Relaxed structures: InP/In0.3125Al0.6875As on InP(110)

Each layer is strained to the substrate's lattice, and an alloy is one quasirandom cell.

A superlattice of the two layers (Al22As32In42P32), relaxed in r2SCAN:
128
Lattice="8.3226 0 0 0 11.77 0 0 0 32.8712" pbc="T T T"
P 6.242 10.161 0.946
P 6.234 4.358 0.961
In 4.174 5.874 1.032
In 8.308 5.873 0.996
P 2.081 10.192 0.961
In 4.177 11.674 1.012
P 2.085 4.425 1.077
In 8.308 11.669 1.055
P 0 1.388 3.12
P 4.161 1.389 3.087
In 2.079 2.872 3.099
In 6.243 2.872 3.055
P 4.166 7.303 3.132
P 8.317 7.291 3.113
In 2.078 8.761 3.085
In 6.245 8.763 3.093
P 2.081 4.336 5.189
P 6.241 4.333 5.155
In 4.162 5.808 5.195
In 8.322 5.807 5.187
P 2.08 10.231 5.171
P 6.243 10.236 5.177
In 0.001 11.706 5.208
In 4.16 11.707 5.185
P 0 1.41 7.279
P 4.161 1.405 7.269
In 2.082 2.879 7.277
In 6.24 2.879 7.252
P 4.162 7.279 7.277
P 8.322 7.278 7.273
In 2.081 8.752 7.252
In 6.242 8.754 7.259
P 6.241 4.342 9.344
P 2.081 10.23 9.331
P 6.242 10.225 9.346
In 4.163 11.7 9.348
In 8.321 11.698 9.348
P 2.081 4.346 9.36
In 4.163 5.818 9.371
In 8.321 5.819 9.37
P -0.001 1.388 11.433
P 4.162 1.384 11.442
In 2.082 2.862 11.432
In 6.241 2.864 11.423
P 4.161 7.301 11.449
In 2.081 8.77 11.417
In 6.242 8.77 11.441
P 0 7.3 11.452
P 2.082 4.365 13.489
P 6.24 4.372 13.478
In 0.001 5.827 13.536
In 4.16 5.829 13.531
P 2.08 10.206 13.521
In 0.001 11.691 13.518
In 4.161 11.693 13.539
P 6.242 10.207 13.553
P 8.317 1.478 15.532
P 4.166 1.474 15.566
In 2.081 2.944 15.594
In 6.242 2.946 15.577
In 2.078 8.707 15.588
In 6.244 8.714 15.629
P 4.163 7.223 15.681
P 8.32 7.213 15.695
In 8.302 0.089 17.642
Al 4.177 5.893 17.648
As 2.078 10.322 17.643
In 4.178 0.087 17.687
As 2.087 4.53 17.717
As 6.235 4.496 17.723
Al 8.305 5.894 17.676
As 6.242 10.249 17.764
As 0.001 1.741 19.686
Al 2.098 3.083 19.717
As 4.267 7.304 19.675
As 8.217 7.335 19.698
In 2.097 8.793 19.747
Al 6.224 8.801 19.732
As 4.162 1.652 19.813
Al 6.227 3.076 19.752
As 2.081 4.631 21.63
In 8.288 0.04 21.696
Al 4.196 0.058 21.728
Al 4.19 5.946 21.723
Al 8.293 5.949 21.728
As 6.138 10.257 21.729
As 6.241 4.525 21.765
As 2.183 10.378 21.84
As 4.278 1.568 23.665
As 8.213 1.65 23.744
In 2.101 3.063 23.736
As 0.002 7.413 23.737
As 4.159 7.39 23.746
Al 6.226 8.807 23.747
Al 6.228 3.07 23.755
Al 2.097 8.823 23.752
As 2.078 10.283 25.713
In 4.193 0.057 25.802
In 8.287 0.057 25.8
As 6.229 4.499 25.778
Al 4.187 5.937 25.765
Al 8.292 5.943 25.764
As 6.24 10.177 25.799
As 2.088 4.604 25.87
As 0.004 1.745 27.818
Al 2.096 3.099 27.831
Al 6.23 3.087 27.838
As 4.272 7.308 27.799
As 8.212 7.333 27.804
Al 6.226 8.799 27.824
As 4.162 1.66 27.906
In 2.095 8.793 27.858
Al 4.196 0.072 29.819
In 8.288 0.059 29.832
As 2.082 4.614 29.773
Al 4.193 5.937 29.832
Al 8.292 5.942 29.825
As 6.139 10.285 29.797
As 6.243 4.5 29.886
As 2.182 10.403 29.938
As 4.277 1.511 31.801
As 0.002 7.491 31.754
As 4.16 7.458 31.782
Al 6.225 8.857 31.831
As 8.218 1.594 31.933
In 2.103 3.003 31.854
Al 6.229 3.022 31.882
Al 2.098 8.868 31.867
